Relaxed crystal structures

Co2Ga3 (P-3m1), relaxed in LDA:
{"group": "P-3m1", "cell": {"a": 3.937, "c": 4.786}, "sites": [["Co", "2d", "1/3", "2/3", 0.1391], ["Ga", "1a", 0, 0, 0], ["Ga", "2d", "1/3", "2/3", 0.6385]]}
